Relaxed point defects in BaSrS2 (R-3m)

Each is one defect in a periodic cell, named by the atoms that it adds and removes. Nearby atoms may have rearranged, and its site needn't be the most stable one. Unless it was free, the lattice is the bulk crystal's, which may come from another functional.

One S vacancy (Ba12S23Sr12, charge +2), loosely relaxed in r2SCAN+rVV10:
47
Lattice="-8.7641 2.53 -7.181 -2.191 -8.8549 -7.181 -10.9551 1.265 7.181" pbc="T T T"
Ba -10.955 -6.322 -14.357
Sr -10.952 -3.588 -10.899
S -6.642 -6.333 -9.074
S -13.104 -2.571 -9.082
S -8.808 -2.581 -9.074
Ba -17.548 -5.048 -7.213
Ba -10.948 -1.259 -7.185
Ba -13.247 -4.995 -7.067
Ba -8.658 -4.996 -7.048
S -8.776 -7.581 -5.312
S -15.357 -3.793 -5.278
S -10.956 -3.805 -5.312
S -6.551 -3.78 -5.268
S -13.202 -0.029 -5.312
S -4.335 -7.608 -5.211
S -19.759 -3.815 -5.219
S -8.759 0.053 -5.211
Sr -11.134 1.165 -3.727
Sr -6.396 1.169 -3.718
Sr -15.325 -6.335 -3.581
Sr -10.954 -6.321 -3.595
Sr -6.55 -6.331 -3.581
Sr -17.551 -2.539 -3.581
Sr -13.162 -2.534 -3.577
Sr -8.761 -2.502 -3.581
Sr -4.366 -2.518 -3.586
Sr -15.351 1.259 -3.577
S -13.153 -5.056 -1.911
S -8.761 -5.056 -1.922
S -15.35 -1.269 -1.906
S -2.19 -1.261 -1.904
S -10.916 -1.211 -1.916
S -6.59 -1.203 -1.901
S -17.531 2.528 -1.911
S -13.082 2.542 -1.916
Ba -15.331 -3.798 -0.027
Ba -10.957 -3.813 -0.033
Ba -6.582 -3.797 -0.038
Ba -17.53 0.012 -0.027
Ba -13.134 0.01 -0.038
Ba -4.377 0.007 -0.003
Ba -8.761 -0.115 0.114
S -13.14 -2.481 1.86
S -8.775 -2.543 1.902
S -15.295 1.25 1.861
S -10.931 1.282 1.862
Sr -10.961 -1.245 3.601

One S vacancy (Ba12S23Sr12, charge +1, atomic moments summing to 0.2 μB), loosely relaxed in r2SCAN+rVV10:
47
Lattice="-8.7641 2.53 -7.181 -2.191 -8.8549 -7.181 -10.9551 1.265 7.181" pbc="T T T"
Sr -10.955 -3.695 -10.825
S -6.603 -6.326 -9.085
S -8.783 -2.551 -9.085
S -13.128 -2.543 -9.083
Ba -17.535 -5.049 -7.2
Ba -10.947 -1.258 -7.186
Ba -13.168 -5.041 -7.147
Ba -8.74 -5.043 -7.137
S -8.766 -7.586 -5.293
S -15.332 -3.804 -5.293
S -10.955 -3.794 -5.292
S -6.578 -3.795 -5.29
S -13.159 -0.004 -5.287
S -4.359 -7.597 -5.245
S -19.738 -3.802 -5.247
S -8.762 0.028 -5.245
Sr -15.327 -6.329 -3.587
Sr -10.956 -6.322 -3.595
Sr -6.565 -6.326 -3.586
Sr -17.53 -2.528 -3.594
Sr -13.156 -2.533 -3.586
Sr -8.763 -2.518 -3.586
Sr -4.378 -2.525 -3.594
Sr -11.04 1.22 -3.649
Sr -6.491 1.219 -3.643
Sr -15.348 1.263 -3.586
S -13.148 -5.055 -1.906
S -8.764 -5.056 -1.912
S -15.342 -1.264 -1.905
S -2.193 -1.263 -1.906
S -10.941 -1.24 -1.91
S -6.578 -1.239 -1.902
S -17.528 2.532 -1.906
S -13.12 2.535 -1.91
Ba -13.146 -7.586 -0.002
Ba -15.336 -3.795 -0.017
Ba -10.951 -3.802 -0.019
Ba -6.579 -3.795 -0.016
Ba -17.531 0.006 -0.017
Ba -13.145 0.004 -0.013
Ba -8.761 -0.024 0.033
Ba -4.375 0.008 -0.005
S -13.143 -2.521 1.889
S -8.771 -2.517 1.888
S -15.331 1.269 1.89
S -10.946 1.272 1.882
Sr -10.956 -1.25 3.594

One Ba vacancy (Ba11S24Sr12, charge -2), relaxed in r2SCAN+rVV10:
47
Lattice="-8.7641 2.53 -7.181 -2.191 -8.8549 -7.181 -10.9551 1.265 7.181" pbc="T T T"
Sr -10.952 -3.837 -10.82
S -10.951 -6.325 -9.071
S -6.56 -6.33 -9.084
S -13.131 -2.52 -9.062
S -8.76 -2.518 -9.085
Ba -17.653 -5.063 -7.173
Ba -8.748 -5.052 -7.189
Ba -13.149 -5.044 -7.186
Ba -10.878 -1.154 -7.199
S -8.748 -7.585 -5.316
S -15.343 -3.798 -5.311
S -10.942 -3.787 -5.314
S -6.566 -3.794 -5.308
S -13.13 0.007 -5.297
S -4.451 -7.546 -5.188
S -19.64 -3.752 -5.177
S -8.757 -0.086 -5.187
Sr -15.294 -6.343 -3.552
Sr -10.989 -6.348 -3.555
Sr -6.574 -6.328 -3.587
Sr -17.509 -2.522 -3.586
Sr -13.134 -2.525 -3.606
Sr -8.765 -2.533 -3.586
Sr -4.39 -2.538 -3.607
Sr -15.325 1.27 -3.606
Sr -10.909 1.288 -3.636
Sr -6.605 1.285 -3.639
S -13.141 -4.971 -2.004
S -2.26 -1.307 -2.015
S -17.447 2.487 -2.004
S -8.769 -5.065 -1.897
S -15.333 -1.264 -1.884
S -10.958 -1.272 -1.877
S -6.555 -1.259 -1.881
S -13.151 2.528 -1.877
Ba -15.277 -3.892 -0.005
Ba -11.017 -3.906 0.008
Ba -6.569 -3.794 -0.005
Ba -13.151 -0.005 -0.003
Ba -8.75 -0.015 -0.005
Ba -4.246 0.007 -0.019
Ba -17.58 0.097 -0.005
S -13.138 -2.539 1.891
S -8.769 -2.537 1.871
S -15.34 1.272 1.891
S -10.948 1.266 1.879
Sr -10.947 -1.222 3.629

One Sr vacancy (Ba12S24Sr11, charge -2), relaxed in r2SCAN+rVV10:
47
Lattice="-8.7641 2.53 -7.181 -2.191 -8.8549 -7.181 -10.9551 1.265 7.181" pbc="T T T"
Sr -10.955 -3.801 -10.774
S -10.95 -6.328 -9.073
S -6.604 -6.317 -9.092
S -8.769 -2.569 -9.091
S -13.125 -2.536 -9.087
Ba -17.57 -5.047 -7.275
Ba -4.426 -5.061 -7.165
Ba -6.59 -1.31 -7.166
Ba -15.288 -1.24 -7.158
Ba -10.934 -1.228 -7.205
Ba -13.103 -5.082 -7.095
Ba -8.819 -5.098 -7.08
S -8.624 -7.675 -5.357
S -10.954 -3.638 -5.359
S -4.346 -7.605 -5.28
S -19.722 -3.799 -5.296
S -15.35 -3.8 -5.298
S -8.755 0.029 -5.28
S -6.597 -3.812 -5.23
S -13.11 0.016 -5.248
Sr -15.289 -6.315 -3.621
Sr -6.617 -6.345 -3.569
Sr -13.121 -2.577 -3.595
Sr -8.801 -2.568 -3.565
Sr -17.542 -2.543 -3.605
Sr -4.379 -2.536 -3.597
Sr -15.362 1.302 -3.594
Sr -10.936 1.271 -3.585
Sr -6.572 1.262 -3.594
S -2.166 -1.255 -1.959
S -15.369 -1.29 -1.941
S -10.949 -1.255 -1.892
S -6.562 -1.25 -1.907
S -13.131 2.525 -1.892
S -13.284 -4.983 -1.83
S -8.626 -4.988 -1.809
S -17.527 2.365 -1.831
Ba -13.087 -7.562 -0.109
Ba -10.957 -3.843 -0.097
Ba -13.196 -0.033 -0.029
Ba -4.335 -0.006 -0.023
Ba -8.757 0.04 0.086
S -11.089 1.183 1.8
S -13.15 -2.556 1.898
S -8.77 -2.546 1.884
S -15.357 1.264 1.899
Sr -10.916 -1.236 3.561

One Sr vacancy (Ba12S24Sr11, charge -1, atomic moments summing to 0.6 μB), relaxed in r2SCAN+rVV10:
47
Lattice="-8.7641 2.53 -7.181 -2.191 -8.8549 -7.181 -10.9551 1.265 7.181" pbc="T T T"
Sr -10.954 -3.801 -10.774
S -10.951 -6.328 -9.07
S -6.601 -6.317 -9.086
S -8.766 -2.565 -9.086
S -13.126 -2.535 -9.081
Ba -17.553 -5.048 -7.254
Ba -4.424 -5.063 -7.163
Ba -6.592 -1.308 -7.163
Ba -15.295 -1.243 -7.159
Ba -10.931 -1.231 -7.208
Ba -13.119 -5.082 -7.116
Ba -8.812 -5.094 -7.106
S -8.636 -7.668 -5.342
S -4.35 -7.606 -5.285
S -19.72 -3.799 -5.299
S -15.346 -3.797 -5.295
S -10.955 -3.652 -5.342
S -13.116 0.011 -5.262
S -8.757 0.025 -5.285
S -6.593 -3.809 -5.238
Sr -6.587 -6.35 -3.568
Sr -15.318 -6.309 -3.621
Sr -13.134 -2.556 -3.594
Sr -17.543 -2.543 -3.605
Sr -8.79 -2.539 -3.564
Sr -4.379 -2.535 -3.597
Sr -15.348 1.281 -3.595
Sr -10.935 1.271 -3.585
Sr -6.573 1.262 -3.594
S -2.17 -1.259 -1.951
S -15.364 -1.284 -1.927
S -10.953 -1.258 -1.895
S -6.562 -1.252 -1.902
S -13.135 2.522 -1.895
S -13.27 -4.99 -1.846
S -8.632 -4.992 -1.838
S -17.525 2.379 -1.847
Ba -13.095 -7.566 -0.083
Ba -10.95 -3.83 -0.076
Ba -13.188 -0.03 -0.028
Ba -4.337 -0.004 -0.026
Ba -8.764 0.027 0.066
S -11.083 1.188 1.829
S -13.151 -2.554 1.893
S -8.766 -2.544 1.887
S -15.355 1.263 1.893
Sr -10.927 -1.263 3.559

One interstitial S atom (Ba12S25Sr12, charge -2), relaxed in r2SCAN+rVV10:
49
Lattice="-8.7641 2.53 -7.181 -2.191 -8.8549 -7.181 -10.9551 1.265 7.181" pbc="T T T"
Sr -10.93 -3.822 -10.758
S -11.007 -6.354 -9.074
S -6.606 -6.299 -9.062
S -13.143 -2.556 -9.065
S -8.757 -2.57 -9.06
Ba -17.526 -5.05 -7.178
Ba -13.166 -5.076 -7.187
Ba -8.797 -5.078 -7.184
Ba -4.369 -5.141 -7.201
Ba -10.933 -1.274 -7.201
Ba -6.631 -1.219 -7.198
S -8.786 -7.632 -5.307
S -4.382 -7.636 -5.254
S -19.742 -3.808 -5.297
S -15.312 -3.784 -5.33
S -11.005 -3.792 -5.307
S -13.102 0.025 -5.346
S -8.804 0.022 -5.255
S -6.931 -3.999 -5.142
Sr -6.604 -6.352 -3.582
Sr -15.319 -6.27 -3.574
Sr -10.923 -6.306 -3.597
Sr -17.534 -2.532 -3.625
Sr -13.154 -2.517 -3.627
Sr -8.805 -2.543 -3.581
Sr -4.372 -2.523 -3.551
Sr -15.329 1.254 -3.628
Sr -10.974 1.254 -3.592
Sr -6.585 1.299 -3.577
S -15.344 -1.266 -2.259
S -13.091 -5.059 -1.925
S -8.762 -5.059 -1.867
S -10.964 -1.274 -1.924
S -6.595 -1.248 -1.884
S -2.156 -1.243 -1.881
S -13.159 2.528 -1.924
S -17.499 2.577 -1.923
Ba -13.131 -7.583 -0.001
Ba -10.945 -3.798 0.002
Ba -6.561 -3.788 -0.007
Ba -13.094 0.032 0.006
Ba -8.788 -0.008 -0.006
Ba -4.38 0.023 -0.019
S -15.353 -1.282 0.951
S -8.742 -2.513 1.849
S -10.913 1.289 1.942
S -12.798 -2.711 2.06
S -15.323 1.651 2.057
Sr -10.897 -1.276 3.609

One interstitial S atom (Ba12S25Sr12, charge -1, atomic moments summing to 0.6 μB), relaxed in r2SCAN+rVV10:
49
Lattice="-8.7641 2.53 -7.181 -2.191 -8.8549 -7.181 -10.9551 1.265 7.181" pbc="T T T"
Sr -10.93 -3.78 -10.791
S -11.002 -6.342 -9.115
S -6.595 -6.324 -9.106
S -13.13 -2.533 -9.071
S -8.759 -2.541 -9.094
Ba -8.825 -5.092 -7.265
Ba -13.172 -5.083 -7.194
Ba -21.853 -5.036 -7.166
Ba -17.5 -5.022 -7.194
Ba -10.916 -1.272 -7.174
S -4.788 -2.842 -5.919
S -8.769 -7.607 -5.314
S -4.368 -7.61 -5.268
S -19.708 -3.785 -5.288
S -15.305 -3.767 -5.307
S -10.98 -3.791 -5.315
S -13.109 0.02 -5.337
S -8.778 0.025 -5.266
S -6.948 -3.973 -5.228
Sr -6.575 -6.361 -3.584
Sr -15.294 -6.28 -3.605
Sr -10.915 -6.308 -3.631
Sr -17.516 -2.518 -3.624
Sr -13.136 -2.511 -3.625
Sr -8.821 -2.502 -3.571
Sr -15.314 1.264 -3.621
Sr -10.979 1.257 -3.586
Sr -6.567 1.289 -3.605
Sr -4.272 -2.439 -3.339
S -15.326 -1.261 -2.122
S -13.048 -5.065 -1.955
S -8.731 -5.044 -1.92
S -10.998 -1.246 -1.894
S -6.586 -1.238 -1.881
S -13.153 2.497 -1.898
S -17.478 2.595 -1.936
S -2.092 -1.201 -1.837
Ba -15.288 -3.962 -0.133
Ba -17.601 0.085 -0.074
Ba -10.904 -3.792 -0.017
Ba -6.567 -3.79 -0.001
Ba -8.804 -0.002 -0.008
Ba -4.376 0.032 0.012
Ba -13.297 -0.088 0.079
S -8.717 -2.511 1.872
S -10.955 1.269 1.891
S -12.828 -2.619 1.972
S -15.286 1.559 1.978
Sr -10.884 -1.249 3.589

One interstitial Ba atom (Ba13S24Sr12, charge +2), loosely relaxed in r2SCAN+rVV10:
49
Lattice="-8.7641 2.53 -7.181 -2.191 -8.8549 -7.181 -10.9551 1.265 7.181" pbc="T T T"
Sr -10.957 -3.856 -10.759
S -10.99 -6.344 -9.085
S -6.618 -6.289 -9.054
S -13.164 -2.576 -9.072
S -8.753 -2.588 -9.052
Ba -13.15 -5.052 -7.209
Ba -8.829 -5.098 -7.168
Ba -4.417 -5.05 -7.158
Ba -17.503 -5.009 -7.2
Ba -15.331 -1.262 -7.161
Ba -6.58 -1.301 -7.155
Ba -21.846 -5.022 -7.13
Ba -10.95 -1.317 -7.14
S -8.798 -7.597 -5.275
S -4.381 -7.567 -5.302
S -19.692 -3.782 -5.274
S -10.977 -3.82 -5.276
S -6.645 -3.836 -5.297
S -15.329 -3.744 -5.293
S -13.132 0.008 -5.282
S -8.743 -0.011 -5.301
Sr -13.112 -2.521 -3.656
Sr -15.31 1.29 -3.657
Sr -10.904 1.295 -3.682
Sr -6.604 -6.361 -3.619
Sr -10.898 -6.292 -3.551
Sr -17.561 -2.553 -3.605
Sr -8.814 -2.539 -3.617
Sr -6.628 1.294 -3.576
Sr -15.326 -5.871 -3.42
Sr -4.785 -2.753 -3.446
S -15.393 -1.295 -1.982
S -10.925 -1.268 -1.971
S -13.134 2.56 -1.972
S -13.107 -4.991 -1.863
S -8.725 -5.04 -1.91
S -6.629 -1.254 -1.886
S -17.448 2.529 -1.86
S -2.179 -1.256 -1.656
Ba -13.17 -0.012 -0.515
Ba -10.895 -3.802 -0.022
Ba -8.765 -0.004 -0.023
Ba -4.426 0.031 0.042
S -13.132 -2.692 1.857
S -8.715 -2.549 1.888
S -15.464 1.347 1.866
S -10.811 1.358 1.887
Ba -13.133 -0.004 2.719
Sr -10.548 -1.489 3.768

One interstitial Ba atom (Ba13S24Sr12, charge +1, atomic moments summing to 0.3 μB), loosely relaxed in r2SCAN+rVV10:
49
Lattice="-8.7641 2.53 -7.181 -2.191 -8.8549 -7.181 -10.9551 1.265 7.181" pbc="T T T"
Sr -10.965 -3.853 -10.754
S -11.001 -6.351 -9.085
S -6.615 -6.295 -9.07
S -13.172 -2.585 -9.06
S -8.758 -2.583 -9.068
Ba -13.164 -5.073 -7.192
Ba -8.83 -5.099 -7.174
Ba -4.417 -5.052 -7.165
Ba -17.49 -5.037 -7.186
Ba -15.327 -1.258 -7.163
Ba -6.586 -1.302 -7.162
Ba -21.839 -5.018 -7.14
Ba -10.955 -1.316 -7.146
S -8.792 -7.598 -5.274
S -4.375 -7.574 -5.303
S -19.693 -3.781 -5.269
S -10.977 -3.817 -5.273
S -6.644 -3.836 -5.301
S -15.325 -3.728 -5.286
S -13.133 0.008 -5.284
S -8.75 -0.003 -5.303
Sr -10.911 1.29 -3.681
Sr -6.601 -6.356 -3.624
Sr -17.559 -2.548 -3.604
Sr -13.111 -2.512 -3.641
Sr -8.807 -2.538 -3.621
Sr -15.307 1.287 -3.645
Sr -6.63 1.285 -3.572
Sr -10.886 -6.287 -3.534
Sr -4.766 -2.752 -3.454
Sr -15.314 -5.884 -3.44
S -15.396 -1.297 -1.978
S -10.915 -1.267 -1.988
S -13.127 2.566 -1.996
S -13.109 -4.992 -1.861
S -8.719 -5.037 -1.901
S -6.631 -1.259 -1.879
S -17.448 2.526 -1.856
S -2.164 -1.25 -1.667
Ba -13.161 -0.001 -0.505
Ba -10.915 -3.779 -0.008
Ba -8.781 -0.009 -0.013
Ba -4.424 0.026 0.033
S -13.18 -2.698 1.866
S -8.706 -2.551 1.893
S -15.507 1.314 1.871
S -10.758 1.374 1.924
Ba -13.122 0.015 2.688
Sr -10.562 -1.468 3.749

One interstitial Sr atom (Ba12S24Sr13, charge +2), loosely relaxed in r2SCAN+rVV10:
49
Lattice="-8.7641 2.53 -7.181 -2.191 -8.8549 -7.181 -10.9551 1.265 7.181" pbc="T T T"
Sr -10.954 -3.842 -10.761
S -10.983 -6.34 -9.088
S -6.606 -6.285 -9.051
S -13.165 -2.587 -9.066
S -8.745 -2.579 -9.051
Ba -13.153 -5.071 -7.198
Ba -8.816 -5.09 -7.17
Ba -21.865 -5.033 -7.157
Ba -17.501 -5.024 -7.19
Ba -15.339 -1.267 -7.164
Ba -10.948 -1.302 -7.161
Ba -4.404 -5.034 -7.149
Ba -6.562 -1.298 -7.148
S -8.798 -7.6 -5.287
S -4.375 -7.565 -5.31
S -19.705 -3.788 -5.284
S -15.33 -3.75 -5.29
S -10.98 -3.82 -5.287
S -6.635 -3.831 -5.288
S -13.125 0.012 -5.298
S -8.739 -0.007 -5.309
Sr -13.114 -2.518 -3.659
Sr -15.31 1.287 -3.66
Sr -10.904 1.295 -3.68
Sr -6.607 -6.36 -3.618
Sr -10.914 -6.302 -3.56
Sr -17.558 -2.549 -3.605
Sr -8.812 -2.542 -3.618
Sr -6.614 1.289 -3.578
Sr -15.325 -5.91 -3.428
Sr -4.75 -2.738 -3.44
S -15.381 -1.289 -1.98
S -10.926 -1.268 -1.972
S -13.134 2.557 -1.973
S -8.745 -5.05 -1.905
S -13.11 -4.989 -1.862
S -6.635 -1.252 -1.883
S -17.448 2.526 -1.86
S -2.187 -1.261 -1.796
Ba -13.159 -0.007 -0.484
Ba -10.909 -3.792 -0.01
Ba -8.779 0 -0.015
Ba -4.411 0.025 0.021
S -13.133 -2.593 1.902
S -8.721 -2.546 1.891
S -15.383 1.301 1.906
S -10.901 1.3 1.922
Sr -13.142 -0.003 2.69
Sr -10.587 -1.465 3.756

S in place of one Ba atom (Ba11S25Sr12, charge +2), relaxed in r2SCAN+rVV10:
48
Lattice="-8.7641 2.53 -7.181 -2.191 -8.8549 -7.181 -10.9551 1.265 7.181" pbc="T T T"
Sr -10.851 -3.777 -10.781
S -13.159 -2.541 -9.169
S -11.014 -6.321 -9.131
S -6.563 -6.33 -9.065
S -8.782 -2.492 -9.085
S -2.673 -8.605 -7.438
Ba -17.659 -5.087 -7.159
Ba -13.183 -5.063 -7.209
Ba -8.831 -5.053 -7.219
Ba -6.655 -1.152 -7.192
Ba -10.931 -1.3 -7.134
S -3.881 -7.908 -5.866
S -8.751 -7.578 -5.314
S -6.629 -3.868 -5.313
S -13.141 0.044 -5.348
S -19.689 -3.76 -5.23
S -15.318 -3.803 -5.243
S -11.043 -3.833 -5.222
S -8.813 -0.091 -5.242
Sr -15.432 -6.283 -3.673
Sr -4.572 -2.623 -3.697
Sr -13.181 -2.36 -3.697
Sr -6.657 1.286 -3.662
Sr -10.942 -6.434 -3.602
Sr -17.533 -2.526 -3.589
Sr -8.84 -2.549 -3.585
Sr -10.914 1.161 -3.611
Sr -15.334 1.272 -3.605
Sr -6.765 -6.264 -3.491
S -17.477 2.497 -1.98
S -13.122 2.558 -1.987
S -8.856 -5.067 -1.864
S -15.32 -1.284 -1.895
S -11.033 -1.332 -1.881
S -6.575 -1.291 -1.915
S -13.239 -5.667 -1.471
S -1.729 -0.917 -1.483
Ba -6.597 -3.817 -0.011
Ba -15.402 -3.706 -0.015
Ba -13.167 0.038 0.003
Ba -8.812 -0.003 -0.029
Ba -4.508 0.016 -0.049
Ba -10.981 -3.824 0.111
S -8.761 -2.528 1.87
S -10.996 1.28 1.939
S -13.194 -2.485 1.956
S -15.344 1.218 1.963
Sr -10.842 -1.256 3.576

S in place of one Ba atom (Ba11S25Sr12, charge -2), loosely relaxed in r2SCAN+rVV10:
48
Lattice="-8.7641 2.53 -7.181 -2.191 -8.8549 -7.181 -10.9551 1.265 7.181" pbc="T T T"
Sr -10.952 -3.814 -10.788
S -10.946 -6.318 -9.054
S -6.551 -6.331 -9.076
S -8.749 -2.492 -9.071
S -13.136 -2.494 -9.038
Ba -4.295 -5.215 -7.179
Ba -13.141 -5.03 -7.174
Ba -8.761 -5.044 -7.194
Ba -15.329 -1.27 -7.163
Ba -10.853 -1.084 -7.181
Ba -17.649 -5.069 -7.145
S -8.751 -7.571 -5.295
S -15.338 -3.801 -5.286
S -10.935 -3.758 -5.318
S -6.606 -3.823 -5.328
S -13.135 0.015 -5.286
S -19.636 -3.74 -5.155
S -4.465 -7.491 -5.085
S -8.713 -0.125 -5.1
Sr -4.539 -2.618 -3.678
Sr -8.787 -2.554 -3.553
Sr -17.497 -2.519 -3.561
Sr -13.119 -2.486 -3.599
Sr -15.295 1.269 -3.585
Sr -10.891 1.306 -3.649
Sr -6.596 1.286 -3.618
Sr -15.257 -6.288 -3.525
Sr -10.975 -6.331 -3.54
Sr -6.6 -6.331 -3.547
S -2.348 -1.416 -2.302
S -13.093 -4.908 -2.02
S -17.406 2.494 -2.008
S -8.773 -5.068 -1.855
S -15.33 -1.267 -1.853
S -10.956 -1.253 -1.854
S -6.555 -1.284 -1.868
S -13.144 2.527 -1.849
S -1.371 -0.595 -0.643
Ba -11.018 -3.892 0.027
Ba -13.15 -0.001 0.026
Ba -8.742 -0.005 -0.004
Ba -4.282 0.016 0.003
Ba -17.585 0.123 0.009
S -13.149 -2.526 1.917
S -8.751 -2.535 1.881
S -15.335 1.265 1.922
S -10.931 1.274 1.906
Sr -10.85 -1.249 3.601

S in place of one Ba atom (Ba11S25Sr12, charge -4), relaxed in r2SCAN+rVV10:
48
Lattice="-8.7641 2.53 -7.181 -2.191 -8.8549 -7.181 -10.9551 1.265 7.181" pbc="T T T"
Sr -10.964 -4.066 -11.114
S -10.952 -6.394 -9.084
S -13.172 -2.532 -9.06
S -8.723 -2.533 -9.089
S -6.51 -6.384 -9.044
Ba -10.872 -1.185 -7.264
Ba -4.192 -5.373 -7.163
Ba -13.146 -5.056 -7.218
Ba -8.718 -5.082 -7.248
Ba -17.729 -5.079 -7.141
S -15.337 -3.79 -5.392
S -10.894 -3.782 -5.403
S -13.142 0.017 -5.373
S -8.821 -7.595 -5.34
S -6.598 -3.821 -5.3
S -8.767 -0.138 -5.191
S -4.865 -7.649 -4.92
S -19.261 -3.836 -4.892
Sr -13.116 -2.429 -3.717
Sr -11.031 -6.366 -3.585
Sr -15.294 -6.349 -3.583
Sr -8.794 -2.567 -3.593
Sr -4.399 -2.598 -3.622
Sr -10.945 1.242 -3.622
Sr -6.576 1.229 -3.623
Sr -15.306 1.272 -3.61
Sr -6.737 -6.277 -3.491
Sr -17.344 -2.484 -3.479
S -13.155 -4.842 -2.415
S -2.279 -1.345 -2.054
S -17.442 2.441 -2.032
S -8.869 -5.066 -1.866
S -10.975 -1.298 -1.897
S -6.566 -1.294 -1.882
S -15.241 -1.243 -1.856
S -13.211 2.498 -1.788
Ba -11.168 -4.104 0.04
Ba -6.615 -3.812 -0.018
Ba -13.14 -0.053 0.021
Ba -8.774 -0.084 -0.011
Ba -4.2 0.007 -0.021
Ba -17.564 0.055 -0.009
S -13.157 -6.216 0.514
S -10.949 1.229 1.843
S -8.753 -2.562 1.898
S -13.136 -2.493 1.943
S -15.346 1.219 1.889
Sr -10.946 -1.265 3.619

S in place of one Ba atom (Ba11S25Sr12, charge +1, atomic moments summing to 0.6 μB), loosely relaxed in r2SCAN+rVV10:
48
Lattice="-8.7641 2.53 -7.181 -2.191 -8.8549 -7.181 -10.9551 1.265 7.181" pbc="T T T"
Sr -10.851 -3.8 -10.787
S -10.994 -6.331 -9.107
S -6.564 -6.339 -9.056
S -13.13 -2.541 -9.147
S -8.773 -2.503 -9.074
S -3.058 -8.37 -7.592
Ba -17.659 -5.09 -7.17
Ba -13.171 -5.064 -7.202
Ba -8.802 -5.054 -7.202
Ba -4.438 -4.989 -7.181
Ba -15.346 -1.297 -7.195
Ba -6.652 -1.154 -7.186
Ba -10.902 -1.272 -7.123
S -4.07 -7.787 -5.632
S -8.753 -7.583 -5.311
S -15.322 -3.801 -5.267
S -6.6 -3.839 -5.279
S -13.136 -0.006 -5.321
S -19.646 -3.762 -5.197
S -11.019 -3.844 -5.231
S -8.788 -0.131 -5.193
Sr -15.429 -6.288 -3.676
Sr -6.643 1.281 -3.653
Sr -10.937 -6.437 -3.583
Sr -8.818 -2.571 -3.565
Sr -4.501 -2.584 -3.645
Sr -17.523 -2.531 -3.576
Sr -13.169 -2.447 -3.644
Sr -10.905 1.158 -3.611
Sr -15.313 1.26 -3.603
Sr -6.682 -6.306 -3.539
S -17.446 2.472 -1.998
S -13.104 2.541 -1.964
S -8.805 -5.096 -1.881
S -15.317 -1.278 -1.892
S -11.013 -1.343 -1.865
S -6.57 -1.294 -1.897
S -13.245 -5.421 -1.687
S -1.924 -1.026 -1.684
Ba -13.152 0.019 0
Ba -8.796 -0.02 -0.019
Ba -4.472 0.005 -0.024
Ba -10.973 -3.869 0.096
S -8.75 -2.544 1.869
S -15.347 1.219 1.934
S -10.978 1.272 1.925
S -13.17 -2.497 1.952
Sr -10.843 -1.257 3.588

S in place of one Ba atom (Ba11S25Sr12, charge -1, atomic moments summing to 0.6 μB), loosely relaxed in r2SCAN+rVV10:
48
Lattice="-8.7641 2.53 -7.181 -2.191 -8.8549 -7.181 -10.9551 1.265 7.181" pbc="T T T"
Sr -10.924 -3.815 -10.801
S -10.947 -6.315 -9.077
S -6.537 -6.336 -9.067
S -13.135 -2.503 -9.081
S -8.759 -2.487 -9.067
Ba -17.659 -5.066 -7.171
Ba -13.146 -5.044 -7.201
Ba -8.751 -5.048 -7.195
Ba -10.93 -1.234 -7.141
S -8.758 -7.573 -5.301
S -15.342 -3.773 -5.327
S -10.94 -3.791 -5.302
S -6.581 -3.796 -5.309
S -13.165 -0.005 -5.288
S -4.448 -7.526 -5.167
S -19.633 -3.741 -5.169
S -8.745 -0.084 -5.165
Sr -6.608 -6.319 -3.569
Sr -15.276 -6.201 -3.621
Sr -8.78 -2.558 -3.569
Sr -4.482 -2.584 -3.648
Sr -17.503 -2.512 -3.575
Sr -13.137 -2.507 -3.594
Sr -15.317 1.267 -3.592
Sr -10.926 1.285 -3.639
Sr -6.578 1.308 -3.62
Sr -10.997 -6.345 -3.544
S -2.165 -1.248 -2.084
S -13.145 -4.958 -2.005
S -17.443 2.487 -2.004
S -8.78 -5.065 -1.884
S -15.336 -1.261 -1.865
S -10.953 -1.265 -1.882
S -6.547 -1.263 -1.901
S -13.147 2.538 -1.882
S -1.303 -0.738 -0.264
Ba -15.26 -3.878 -0.007
Ba -11.028 -3.9 0.009
Ba -6.579 -3.796 -0.013
Ba -13.145 0.004 0.001
Ba -8.755 -0.001 -0.02
Ba -4.351 0.014 0.04
Ba -17.564 0.114 -0.006
S -13.134 -2.491 1.948
S -8.75 -2.54 1.853
S -15.3 1.261 1.949
S -10.947 1.274 1.885
Sr -10.819 -1.269 3.559

S in place of one Ba atom (Ba11S25Sr12, charge -3, atomic moments summing to 0.6 μB), loosely relaxed in r2SCAN+rVV10:
48
Lattice="-8.7641 2.53 -7.181 -2.191 -8.8549 -7.181 -10.9551 1.265 7.181" pbc="T T T"
Sr -10.965 -3.97 -11.033
S -10.948 -6.374 -9.074
S -6.536 -6.369 -9.065
S -13.147 -2.547 -9.058
S -8.745 -2.55 -9.093
Ba -4.305 -5.212 -7.172
Ba -13.144 -5.067 -7.2
Ba -8.74 -5.081 -7.224
Ba -15.355 -1.291 -7.189
Ba -10.871 -1.194 -7.238
Ba -6.628 -1.197 -7.182
Ba -17.687 -5.09 -7.144
S -10.915 -3.797 -5.356
S -8.763 -7.607 -5.334
S -15.333 -3.814 -5.336
S -6.603 -3.822 -5.288
S -13.129 0.013 -5.342
S -8.768 -0.124 -5.172
S -19.441 -3.828 -4.999
S -4.675 -7.618 -4.941
Sr -13.121 -2.444 -3.681
Sr -10.981 -6.385 -3.583
Sr -8.786 -2.565 -3.572
Sr -4.401 -2.592 -3.61
Sr -10.934 1.234 -3.589
Sr -6.583 1.225 -3.606
Sr -15.313 1.256 -3.616
Sr -15.284 -6.373 -3.537
Sr -6.677 -6.314 -3.508
Sr -17.427 -2.52 -3.53
S -13.11 -4.869 -2.294
S -2.27 -1.373 -2.052
S -17.433 2.443 -2.024
S -8.83 -5.083 -1.862
S -15.287 -1.257 -1.873
S -10.974 -1.314 -1.864
S -6.541 -1.293 -1.862
S -13.193 2.491 -1.814
Ba -11.138 -4.066 0.033
Ba -8.752 -0.073 -0.002
Ba -13.146 -0.041 0.026
Ba -4.135 0.018 -0.009
S -13.354 -6.218 0.063
S -8.766 -2.579 1.882
S -13.139 -2.52 1.923
S -15.342 1.229 1.903
S -10.941 1.23 1.871
Sr -10.943 -1.271 3.622
